Relaxed point defects in GeTeSe3Li4 (Pmn21)

Each is one defect in a periodic cell, named by the atoms that it adds and removes. Nearby atoms may have rearranged, and its site needn't be the most stable one. Unless it was free, the lattice is the bulk crystal's, which may come from another functional.

Li in place of one Se atom (Ge6Li25Se17Te6, charge +2, atomic moments summing to 0.6 μB), relaxed in r2SCAN+rVV10:
54
Lattice="0 6.1994 -8.1428 -8.479 6.1994 0 8.479 6.1994 8.1428" pbc="T T T"
Li -2.221 7.767 -6.467
Te 0.006 6.168 -5.883
Li -2.538 10.846 -5.937
Li -5.998 10.908 -5.856
Li -0.008 9.102 -5.04
Se -6.252 9.115 -4.066
Se 2.352 9.168 -4.082
Ge -4.305 7.761 -4.027
Se -2.341 9.148 -4.039
Ge -4.191 13.945 -4.044
Li -6.353 10.933 -2.317
Li -2.305 4.674 -2.232
Li -3.313 10.252 -1.962
Li 3.06 10.441 -2.005
Se -0.047 5.952 -1.942
Te -4.236 6.574 -1.762
Li -1.728 7.826 -1.764
Li 1.667 7.829 -1.797
Li -6.73 7.875 -1.839
Te -4.293 12.753 -1.767
Li -1.955 14.183 -1.76
Li 2.005 14.193 -1.774
Se 2.077 3.472 -0.051
Se -1.968 3.401 -0.012
Se 6.469 9.745 0.022
Ge 0.009 17.192 0.037
Ge 0.027 4.675 0.062
Se 1.944 9.548 0.053
Se -2.027 9.555 0.074
Ge -0.041 10.879 0.102
Se 1.991 15.891 0.058
Li -6.278 7.81 1.636
Li -1.934 14.118 1.837
Li -1.893 7.793 1.878
Li 1.981 7.8 1.906
Li 1.891 14.076 1.852
Se -4.185 6.528 2.076
Se 4.291 6.636 2.086
Se 4.142 12.726 2.102
Li 2.645 4.724 2.194
Li 2.434 10.836 2.267
Li -2.513 10.881 2.271
Li 5.974 10.93 2.293
Te -0.032 12.169 2.345
Te 0.037 5.84 2.387
Ge 4.284 7.868 4.121
Se -2.216 9.058 4.092
Se 2.241 9.09 4.112
Se 6.275 9.152 4.07
Li -2.142 10.941 5.837
Li 2.302 10.898 5.91
Se 0.06 12.179 6.127
Li 6.834 7.88 6.258
Te 4.326 6.585 6.371

Li in place of one Te atom (Ge6Li25Se18Te5, charge +3), loosely relaxed in r2SCAN+rVV10:
54
Lattice="0 6.1994 -8.1428 -8.479 6.1994 0 8.479 6.1994 8.1428" pbc="T T T"
Li -2.033 7.713 -6.494
Li -6.01 10.874 -6.023
Te -0.01 5.905 -5.933
Li -2.822 10.701 -5.944
Li 0.011 8.03 -4.263
Se -6.193 9.149 -4.172
Ge -4.254 7.802 -4.06
Se -2.214 9.119 -4.108
Se 2.247 9.106 -4.109
Ge -4.205 13.983 -4.004
Li -2.469 4.707 -2.437
Li -6.054 10.898 -2.4
Li -2.217 10.904 -2.262
Li 2.317 10.916 -2.242
Se -0.026 5.985 -2.075
Li -6.814 7.786 -2.06
Se 0.03 12.119 -2.069
Li -1.652 14.035 -1.869
Li 1.708 14.036 -1.882
Te -4.315 6.592 -1.792
Te -4.195 12.746 -1.769
Li -1.91 7.891 -1.719
Li 1.896 7.87 -1.722
Te 4.252 12.818 -1.729
Ge -0.039 4.392 -0.439
Se -2.079 3.441 -0.107
Se 1.993 3.431 -0.094
Se 6.465 9.609 -0.077
Se 2.04 15.848 -0.105
Ge -0.004 17.027 -0.081
Se -2.013 9.702 -0.015
Se 2.024 9.673 -0.031
Ge 0.021 10.949 0.017
Li -6.452 7.718 1.674
Li 1.986 14.079 1.708
Li -2.162 8.02 1.774
Li 2.24 8 1.764
Li -1.97 14.061 1.762
Se -4.209 6.552 2.082
Se 4.249 6.555 2.141
Li 5.906 10.824 2.139
Se 4.239 12.772 2.069
Li 2.853 4.523 2.204
Te 0.031 12.249 2.231
Li 2.473 10.921 2.253
Li -2.387 10.968 2.276
Se -2.244 9.084 4.025
Se 2.186 9.074 4.007
Se 6.233 9.116 4
Ge 4.22 7.861 4.158
Li 2.232 10.862 5.784
Li 6.136 4.667 5.86
Li 6.734 7.763 6.119
Se -0.034 12.114 6.076

Li in place of one Te atom (Ge6Li25Se18Te5, charge +2, atomic moments summing to 0.6 μB), loosely relaxed in r2SCAN+rVV10:
54
Lattice="0 6.1994 -8.1428 -8.479 6.1994 0 8.479 6.1994 8.1428" pbc="T T T"
Li -2.013 7.78 -6.52
Te -0.013 5.898 -5.956
Li -2.802 10.683 -6.03
Li -6.009 10.868 -6.009
Se -6.184 9.135 -4.163
Ge -4.236 7.801 -4.065
Li 0.011 7.912 -4.124
Se -2.203 9.119 -4.133
Se 2.241 9.107 -4.139
Ge -4.229 13.969 -4.026
Li -2.305 4.696 -2.361
Li -6.195 10.888 -2.338
Li -2.245 10.877 -2.28
Li 2.305 10.892 -2.271
Se -0.012 6.043 -2.095
Se 0.014 12.112 -2.071
Li -6.791 7.842 -1.962
Li -1.695 14.017 -1.87
Li 1.72 14.018 -1.881
Te -4.281 6.542 -1.836
Te -4.224 12.717 -1.797
Te 4.252 12.775 -1.782
Li -1.866 7.85 -1.739
Li 1.848 7.839 -1.74
Se -2.025 3.484 -0.093
Se 1.978 3.454 -0.094
Se 6.468 9.616 -0.092
Se 2.023 15.842 -0.112
Ge -0.004 17.049 -0.088
Ge -0.016 4.75 -0.045
Se -2.017 9.68 -0.028
Se 2.022 9.655 -0.041
Ge 0.015 10.926 0.004
Li -6.474 7.769 1.63
Li 1.999 14.081 1.721
Li -2.152 7.97 1.754
Li 2.188 7.952 1.753
Li -1.989 14.067 1.757
Li 2.843 4.478 2.086
Se -4.226 6.544 2.062
Se 4.238 6.545 2.115
Se 4.248 12.78 2.051
Li 5.926 10.843 2.156
Li 2.485 10.914 2.238
Te 0.023 12.248 2.213
Li -2.401 10.947 2.255
Se -2.251 9.062 4.008
Se 2.181 9.056 3.994
Se 6.216 9.109 4.001
Ge 4.22 7.838 4.14
Li 6.17 4.669 5.826
Li 2.237 10.861 5.771
Se -0.025 12.136 6.071
Li 6.748 7.84 6.213

Li in place of one Ge atom (Ge5Li25Se18Te6, charge -3), loosely relaxed in r2SCAN+rVV10:
54
Lattice="0 6.1994 -8.1428 -8.479 6.1994 0 8.479 6.1994 8.1428" pbc="T T T"
Li -2.001 7.802 -6.354
Li -5.987 10.823 -5.977
Te -0.032 5.915 -5.881
Li -2.477 10.829 -5.869
Ge -4.217 7.783 -4.069
Se -2.193 9.006 -4.097
Se 2.225 9.016 -4.1
Se -6.181 9.12 -4.106
Ge -4.247 13.944 -4.034
Li -2.22 4.64 -2.273
Se 0.03 12.197 -2.264
Li -6.215 10.817 -2.233
Li -2.019 10.789 -2.147
Li 2.093 10.808 -2.142
Se 0.013 5.935 -1.964
Li -1.662 13.918 -1.964
Li 1.67 13.951 -1.978
Te -4.296 6.405 -1.906
Li -6.765 7.764 -1.935
Te -4.163 12.554 -1.908
Te 4.23 12.675 -1.855
Li -1.78 7.841 -1.699
Li 1.862 7.828 -1.715
Se 2.247 9.536 -0.05
Se 2.002 15.741 -0.057
Se 1.968 3.319 -0.044
Se -2.019 3.366 -0.043
Se -2.216 9.533 -0.037
Se 6.477 9.518 -0.05
Li 0.017 10.771 -0.003
Ge -0.019 17 0.042
Ge -0.002 4.668 0.074
Li -1.984 7.868 1.712
Li 2.035 7.858 1.684
Li 1.98 1.585 1.819
Li -1.852 13.926 1.836
Li 1.827 13.955 1.829
Li 2.317 10.849 2.022
Se 4.21 12.774 2.026
Se -4.252 6.476 2.062
Se 4.293 6.508 2.083
Li -2.302 10.841 2.051
Li 5.853 10.797 2.125
Li 2.589 4.598 2.231
Te 0.026 5.863 2.354
Te 0.014 12.165 2.499
Se -2.295 9.066 3.992
Se 2.254 9.09 3.962
Se 6.214 9.127 4.024
Ge 4.228 7.804 4.07
Li -2.306 10.777 5.834
Li 2.185 10.791 5.783
Li 6.702 7.776 6.22
Se -0.037 12.047 6.155

Li in place of one Ge atom (Ge5Li25Se18Te6, charge -2, atomic moments summing to 0.6 μB), loosely relaxed in r2SCAN+rVV10:
54
Lattice="0 6.1994 -8.1428 -8.479 6.1994 0 8.479 6.1994 8.1428" pbc="T T T"
Li -2.002 7.826 -6.347
Li -5.991 10.811 -5.963
Te -0.029 5.927 -5.918
Li -2.478 10.852 -5.858
Ge -4.23 7.783 -4.05
Se -2.219 9.027 -4.081
Se 2.207 9.027 -4.083
Se -6.244 9.057 -4.116
Ge -4.271 13.953 -4.022
Li -2.208 4.635 -2.294
Li -6.232 10.811 -2.257
Li -2.071 10.814 -2.158
Li 2.146 10.834 -2.168
Se 0.027 12.188 -2.199
Se 0.012 5.95 -1.959
Li -1.678 13.917 -1.967
Li 1.677 13.955 -1.987
Te -4.273 6.417 -1.873
Li -6.745 7.773 -1.872
Te -4.193 12.574 -1.878
Te 4.235 12.696 -1.841
Li -1.777 7.845 -1.696
Li 1.841 7.84 -1.704
Li 0.04 10.598 -0.215
Se 6.467 9.524 -0.073
Se 1.997 15.739 -0.072
Se -2.024 3.398 -0.032
Se 1.974 3.351 -0.031
Se -2.212 9.562 -0.007
Se 2.301 9.573 -0.026
Ge -0.02 16.982 0.004
Ge -0.005 4.672 0.07
Li -2.007 7.854 1.729
Li 2.042 7.862 1.698
Li 1.982 1.602 1.819
Li -1.898 13.92 1.778
Li 1.873 13.94 1.778
Se 4.225 12.764 2.045
Se -4.267 6.483 2.085
Se 4.283 6.506 2.093
Li -2.429 10.808 2.107
Li 2.444 10.837 2.073
Li 5.885 10.792 2.135
Li 2.554 4.614 2.249
Te 0.022 5.913 2.327
Te 0.005 12.058 2.351
Se -2.303 9.061 4.006
Se 2.29 9.099 3.977
Se 6.276 9.07 4.01
Ge 4.26 7.797 4.086
Li 6.154 4.587 5.837
Li 2.217 10.799 5.809
Se -0.031 12.08 6.137
Li 6.702 7.795 6.279

Ge in place of one Se atom (Ge7Li24Se17Te6, charge -2), loosely relaxed in r2SCAN+rVV10:
54
Lattice="0 6.1994 -8.1428 -8.479 6.1994 0 8.479 6.1994 8.1428" pbc="T T T"
Li -1.991 7.871 -6.373
Te 0.02 5.956 -5.903
Li -5.938 10.833 -5.868
Li -2.383 10.846 -5.904
Ge -4.3 7.728 -4.054
Se -6.33 8.964 -4.127
Se -2.356 9.057 -4.108
Se 2.288 9.083 -4.095
Ge -4.232 13.976 -4.028
Li -2.194 4.556 -2.278
Se -0.038 5.853 -2.323
Li -6.353 10.763 -2.286
Li -2.312 10.795 -2.168
Li 2.319 10.822 -2.152
Ge -0.007 12.407 -2.162
Li -1.729 7.674 -1.984
Li 1.65 7.683 -1.986
Te -4.234 6.389 -1.871
Li 1.923 14.052 -1.873
Li -6.671 7.821 -1.755
Te -4.335 12.603 -1.849
Li -1.951 14.035 -1.836
Ge -0.007 10.677 -0.419
Se -1.964 9.266 -0.053
Se 1.983 3.448 -0.019
Se -1.994 3.45 -0.01
Se 1.957 9.268 -0.049
Se 6.441 9.678 -0.045
Se 2.037 15.835 -0.027
Ge 0.015 17.088 0.018
Ge -0.01 5.004 0.104
Li -2.026 13.975 1.666
Li 1.965 13.969 1.711
Li 2.013 1.681 1.773
Te -0.028 12.114 1.83
Li -1.753 7.633 1.986
Li 1.751 7.637 1.994
Li -2.49 10.739 2.016
Li 2.431 10.762 2
Se 4.231 12.688 2.045
Se -4.185 6.52 2.087
Se 4.19 6.5 2.056
Li 2.376 4.641 2.232
Li 6.003 10.844 2.263
Te 0.001 5.724 3.295
Se 6.336 8.982 3.988
Se -2.262 9.103 4.035
Se 2.35 9.135 4.011
Ge 4.294 7.775 4.063
Li -2.18 10.867 5.811
Li 2.248 10.83 5.851
Se 0.044 12.144 6.123
Te 4.345 6.492 6.3
Li 6.803 7.861 6.367

Ge in place of one Se atom (Ge7Li24Se17Te6, charge -1, atomic moments summing to 0.5 μB), loosely relaxed in r2SCAN+rVV10:
54
Lattice="0 6.1994 -8.1428 -8.479 6.1994 0 8.479 6.1994 8.1428" pbc="T T T"
Li -1.999 7.842 -6.411
Te 0.032 5.992 -5.889
Li -5.935 10.848 -5.87
Li -2.397 10.793 -5.904
Ge -4.311 7.706 -4.064
Se -6.31 8.985 -4.126
Se -2.336 8.991 -4.132
Se 2.309 8.99 -4.116
Ge -4.167 13.952 -4.059
Li -2.194 4.554 -2.267
Se 0.006 5.822 -2.266
Li -6.282 10.763 -2.265
Li -2.448 10.589 -2.213
Li 2.455 10.629 -2.208
Ge -0.022 12.397 -2.187
Li -1.707 7.629 -2
Li 1.691 7.641 -1.981
Te -4.238 6.397 -1.862
Li 1.865 14.21 -1.891
Li -6.698 7.844 -1.762
Te -4.199 12.622 -1.847
Te 4.205 12.712 -1.842
Li -1.901 14.206 -1.842
Ge -0.001 10.659 -0.346
Se -1.945 9.274 -0.072
Se 1.961 9.292 -0.064
Se -1.98 3.453 -0.004
Se 2.013 3.457 -0.008
Se 6.416 9.72 -0.024
Se 2.017 15.872 -0.027
Ge -0.004 17.12 0.026
Ge 0.01 4.973 0.116
Li -6.428 7.844 1.719
Li -2.054 13.999 1.673
Li 1.97 13.999 1.714
Te -0.04 12.123 1.854
Se 4.146 6.512 2.048
Li -1.729 7.634 1.986
Li 1.736 7.64 1.991
Li -2.522 10.77 2.012
Li 2.447 10.792 2.014
Se 4.221 12.68 2.032
Se -4.124 6.501 2.068
Li 2.41 4.597 2.248
Li 6.011 10.863 2.304
Te 0.008 5.688 3.371
Se 6.297 8.963 4.006
Se -2.242 9.148 4.017
Se 2.297 9.167 3.992
Ge 4.236 7.796 4.051
Li 6.241 4.724 5.828
Li 2.22 10.883 5.839
Se -0.002 12.172 6.131
Li 6.753 7.866 6.379

Ge in place of one Te atom (Ge7Li24Se18Te5, charge -2), relaxed in r2SCAN+rVV10:
54
Lattice="0 6.1994 -8.1428 -8.479 6.1994 0 8.479 6.1994 8.1428" pbc="T T T"
Li -1.979 7.837 -6.401
Li -2.362 10.931 -6.034
Te -0.002 5.907 -5.871
Li -5.925 10.823 -5.928
Se -2.213 9.111 -4.196
Se 2.144 9.145 -4.208
Ge -4.198 7.788 -4.058
Se -6.246 9.028 -4.131
Ge -4.323 14.013 -4.063
Li 2.188 10.818 -2.355
Li -2.265 10.818 -2.33
Li -2.151 4.601 -2.237
Li -6.306 10.795 -2.235
Se 0.005 5.918 -1.979
Li 1.709 7.772 -1.951
Se -0.026 12.094 -1.958
Li -6.701 7.772 -1.862
Li -1.693 7.773 -1.932
Te 4.227 12.63 -1.871
Li -1.811 13.953 -1.908
Li 1.734 13.966 -1.911
Te -4.196 6.443 -1.838
Te -4.268 12.64 -1.833
Se -1.991 3.322 -0.083
Se 1.978 3.313 -0.086
Se 2.007 9.526 -0.065
Se -1.997 9.516 -0.048
Se 6.467 9.546 -0.049
Ge -0.003 10.789 0.033
Se 1.995 15.723 -0.046
Ge -0.001 17.017 0.046
Ge 0.001 4.766 0.293
Li 1.972 1.64 1.746
Li 1.85 7.678 1.817
Li -1.955 13.978 1.782
Li 1.999 13.969 1.804
Li -1.889 7.666 1.863
Se -4.264 6.54 2.041
Se 4.271 6.544 2.018
Se 4.248 12.693 2.043
Li 2.358 4.723 2.091
Li -2.544 10.778 2.181
Li 2.522 10.798 2.165
Li 5.981 10.822 2.214
Te 0.01 12.092 2.256
Ge 0.002 5.913 2.37
Se -2.261 9.049 4.027
Se 6.279 9.025 4.017
Se 2.267 9.06 4.017
Ge 4.259 7.765 4.056
Li -2.248 10.789 5.836
Li 2.303 10.801 5.868
Se 0.015 12.067 6.15
Li 6.747 7.78 6.298

Ge in place of one Li atom (Ge7Li23Se18Te6, charge +3), loosely relaxed in r2SCAN+rVV10:
54
Lattice="0 6.1994 -8.1428 -8.479 6.1994 0 8.479 6.1994 8.1428" pbc="T T T"
Li -1.938 7.78 -6.379
Li -5.972 10.822 -5.878
Li -2.579 10.826 -5.945
Te 0.001 5.893 -5.806
Se -2.203 9.034 -4.159
Ge -4.213 7.772 -4.062
Se -6.23 9.025 -4.126
Se 2.218 9.185 -3.989
Ge -4.135 14.005 -3.955
Li -2.334 4.593 -2.298
Li -2.463 10.667 -2.345
Li -6.207 10.776 -2.313
Ge 2.274 10.793 -2.239
Se 0.128 11.907 -2.103
Se -0.024 5.796 -2.047
Li -1.714 7.718 -1.952
Li -6.635 7.769 -1.916
Te 4.13 12.546 -1.855
Li -1.781 14.125 -1.855
Li 1.643 14.128 -1.859
Te -4.207 6.486 -1.827
Li 1.68 7.586 -1.819
Te -4.189 12.727 -1.755
Se 2.044 9.616 -0.157
Se -2.09 3.352 -0.051
Se 1.975 3.356 -0.066
Se -2.039 9.537 -0.079
Ge -0.061 4.587 -0.001
Se 6.492 9.598 -0.022
Se 2.05 15.787 -0.033
Ge -0.103 10.802 0.105
Ge 0.04 17.048 0.081
Li -6.584 7.601 1.425
Li 1.974 7.668 1.823
Li -2.02 7.793 1.772
Li -1.982 14.01 1.768
Li 2.034 14.02 1.771
Se 4.213 6.482 2.027
Se 4.274 12.726 2.039
Li 2.436 4.634 2.083
Se -4.32 6.652 2.147
Te -0.05 5.941 2.2
Li -2.529 10.817 2.202
Te 0.008 12.126 2.242
Li 5.977 10.832 2.261
Li 2.575 10.941 2.359
Ge 4.169 7.771 3.988
Se 2.169 9.016 3.982
Se -2.181 9.09 4.045
Se 6.194 8.937 4.078
Li -2.105 10.844 5.878
Li 2.306 10.837 5.871
Se 0.052 12.113 6.19
Li 7.157 7.989 6.282

One interstitial Li atom (Ge12Li49Se36Te12, charge +1), relaxed in r2SCAN+rVV10:
109
Lattice="8.479 -6.1994 -8.1428 8.479 -6.1994 8.1428 -8.479 -12.3988 -8.1428" pbc="T T T"
Se -2.224 -15.776 -12.257
Se 2.234 -15.733 -12.289
Ge 4.24 -17.003 -12.208
Li 2.272 -20.19 -10.458
Li 2.239 -13.983 -10.456
Li -2.252 -13.989 -10.448
Se -0.001 -12.703 -10.141
Te 4.247 -12.126 -10.058
Te 4.227 -18.309 -9.996
Li -1.745 -17.018 -9.995
Li 1.738 -17.003 -10.029
Li 1.733 -10.821 -10.004
Se 6.451 -21.437 -8.197
Se -2.012 -15.219 -8.197
Se 2.022 -15.217 -8.208
Se 6.455 -15.226 -8.198
Se 2.025 -9.04 -8.191
Se 6.483 -9.027 -8.187
Ge 8.457 -20.18 -8.116
Ge 0.004 -13.967 -8.121
Ge 8.433 -13.938 -8.114
Ge 8.5 -7.77 -8.115
Li 6.511 -23.198 -6.371
Li -1.985 -16.977 -6.38
Li 2.002 -16.986 -6.391
Li 6.486 -17.021 -6.373
Li -6.484 -10.787 -6.385
Li -1.977 -10.797 -6.379
Li 1.975 -10.806 -6.381
Li 6.512 -10.79 -6.384
Li 10.28 -16.977 -6.249
Se 4.234 -18.281 -6.072
Se -4.232 -12.065 -6.082
Se 4.251 -12.069 -6.089
Se 4.257 -5.881 -6.073
Li 2.546 -7.772 -5.957
Li -2.494 -7.746 -5.96
Li 2.508 -20.171 -5.904
Li 5.94 -20.193 -5.932
Te 8.439 -18.912 -5.882
Li -5.966 -13.956 -5.932
Li -2.497 -13.955 -5.936
Li 2.493 -13.964 -5.941
Li 5.971 -13.974 -5.922
Te 0.004 -12.656 -5.915
Te 8.487 -12.656 -5.906
Li 6.009 -7.746 -5.947
Te 8.497 -6.447 -5.916
Ge 12.728 -16.927 -4.056
Se -2.219 -15.76 -4.13
Se 2.225 -15.766 -4.135
Se 6.258 -15.769 -4.132
Se 10.708 -15.697 -4.105
Ge 4.252 -10.783 -4.097
Se 10.709 -9.568 -4.126
Se -2.225 -9.541 -4.142
Se 2.236 -9.545 -4.131
Se 6.273 -9.549 -4.128
Ge 4.239 -17.023 -4.049
Ge 12.729 -10.817 -4.047
Ge 4.248 -4.637 -4.043
Li 2.267 -20.194 -2.298
Li -2.293 -13.997 -2.301
Li 2.178 -14.015 -2.32
Li 6.292 -14.021 -2.313
Li 10.77 -13.967 -2.258
Li -2.251 -7.792 -2.321
Li 2.256 -7.791 -2.299
Li 6.234 -7.79 -2.299
Se -0.038 -12.721 -1.999
Se 8.51 -12.72 -1.989
Se 0.016 -6.517 -1.999
Se 8.474 -6.525 -2.007
Li -1.716 -17.016 -1.869
Li 1.754 -17.029 -1.861
Li 6.733 -17.033 -1.862
Te 4.241 -12.193 -1.925
Li 1.67 -10.851 -1.947
Li -1.764 -10.823 -1.888
Li 6.81 -10.845 -1.933
Li 10.244 -10.822 -1.869
Li -1.727 -4.61 -1.855
Te 4.244 -18.332 -1.844
Te 12.735 -12.108 -1.83
Te 4.246 -5.953 -1.831
Li 1.764 -4.62 -1.845
Se 2.01 -15.211 -0.064
Se 6.466 -15.22 -0.058
Ge 8.492 -13.987 0.032
Se 1.946 -9.106 -0.045
Se 6.532 -9.097 -0.041
Se 10.504 -9.029 -0.044
Ge 8.532 -7.733 0.029
Se 2.034 -2.827 -0.047
Li 4.243 -10.268 0.072
Li 10.482 -10.813 1.782
Li 2.002 -4.586 1.767
Li 6.682 -10.774 1.888
Se 4.246 -11.969 2.017
Se 4.248 -5.878 2.066
Li 2.494 -13.941 2.178
Li 2.494 -7.728 2.219
Li 6.005 -7.723 2.225
Te 8.484 -6.442 2.232
Te 8.522 -12.708 2.26
Se 10.709 -9.583 4.033
Se 6.272 -9.5 4.039
Li 6.235 -7.758 5.884
Se 8.494 -6.514 6.146

One Li vacancy (Ge12Li47Se36Te12, charge -1), loosely relaxed in r2SCAN+rVV10:
107
Lattice="8.479 -6.1994 -8.1428 8.479 -6.1994 8.1428 -8.479 -12.3988 -8.1428" pbc="T T T"
Se -2.252 -15.758 -12.271
Ge 4.177 -17.032 -12.155
Se 2.184 -15.799 -12.239
Li 2.254 -13.981 -10.531
Li 2.257 -20.201 -10.427
Li -2.257 -13.985 -10.448
Se -0.008 -12.703 -10.134
Li -1.737 -17.023 -10.018
Li 1.757 -17.032 -10.025
Te 4.245 -12.134 -10.019
Li 1.762 -10.831 -10.032
Te 4.24 -18.375 -9.949
Se 6.481 -21.438 -8.198
Se -2.014 -15.23 -8.197
Se 2.027 -15.209 -8.219
Se 6.448 -15.247 -8.187
Se 1.994 -9.048 -8.187
Se 6.456 -9.032 -8.181
Ge 8.536 -20.202 -8.085
Ge 0.003 -13.972 -8.121
Ge 8.469 -14 -8.114
Ge 8.465 -7.759 -8.116
Li 6.478 -23.182 -6.383
Li 6.532 -17.064 -6.378
Li -1.993 -16.996 -6.372
Li 1.996 -16.995 -6.414
Li 1.974 -10.806 -6.36
Li 6.494 -10.805 -6.369
Li -6.447 -10.656 -6.37
Li -2.019 -10.808 -6.335
Se 4.225 -18.291 -6.091
Se 4.239 -12.076 -6.087
Se 4.224 -5.891 -6.072
Li 6.009 -20.145 -5.969
Li 2.493 -13.963 -5.956
Se -4.253 -12.094 -6.046
Te 8.491 -6.41 -5.952
Li 2.492 -20.181 -5.937
Te 8.477 -18.917 -5.881
Li -2.515 -13.962 -5.927
Li 5.97 -13.986 -5.938
Li -6.002 -13.942 -5.931
Te -0.009 -12.664 -5.908
Te 8.47 -12.666 -5.915
Li -2.697 -7.802 -5.929
Li 2.472 -7.771 -5.933
Li 6.002 -7.754 -5.923
Se 2.218 -15.767 -4.171
Ge 4.227 -17.031 -4.068
Se -2.236 -15.77 -4.121
Se 6.247 -15.781 -4.129
Se 10.731 -15.741 -4.117
Se -2.278 -9.574 -4.106
Se 2.228 -9.56 -4.113
Se 6.253 -9.572 -4.115
Se 10.697 -9.565 -4.12
Ge 4.236 -10.832 -4.049
Ge 12.709 -10.829 -4.046
Ge 4.223 -4.629 -4.049
Li 2.235 -20.203 -2.301
Li -2.234 -13.997 -2.275
Li 2.204 -14.019 -2.317
Li 6.206 -14.021 -2.293
Li 10.718 -14.004 -2.289
Li -2.272 -7.808 -2.298
Li 2.246 -7.816 -2.265
Li 6.221 -7.8 -2.296
Se -0.01 -12.713 -1.97
Se 8.457 -12.729 -1.983
Se -0.005 -6.528 -1.99
Se 8.476 -6.527 -2.005
Te 4.218 -18.341 -1.861
Li 1.692 -17.033 -1.915
Li 6.719 -17.036 -1.862
Te 4.223 -12.166 -1.864
Li -1.758 -10.851 -1.864
Li 1.725 -10.855 -1.854
Li 10.202 -10.844 -1.868
Li -1.75 -4.63 -1.863
Li 1.73 -4.639 -1.851
Li -1.74 -17.026 -1.843
Te 12.704 -12.139 -1.846
Li 6.71 -10.844 -1.846
Te 4.234 -5.944 -1.84
Se 2.012 -15.287 -0.154
Se 6.441 -15.257 -0.042
Ge 8.449 -13.997 0.041
Se 1.995 -9.072 -0.027
Se 10.468 -9.063 -0.045
Se 6.451 -9.029 -0.042
Ge 8.468 -7.78 0.021
Se 1.996 -2.832 -0.046
Li 1.977 -10.905 1.816
Li 6.485 -10.797 1.793
Li 10.421 -10.834 1.783
Li 1.976 -4.605 1.775
Se 4.258 -12.001 2.043
Se 4.235 -5.885 2.07
Te 8.435 -12.699 2.247
Li 2.492 -7.792 2.205
Li 5.986 -7.771 2.227
Te 8.48 -6.441 2.21
Se 10.677 -9.582 4.024
Se 6.297 -9.537 4.041
Ge 4.278 -10.798 4.053
Li 6.2 -7.804 5.856
Se 8.451 -6.546 6.119
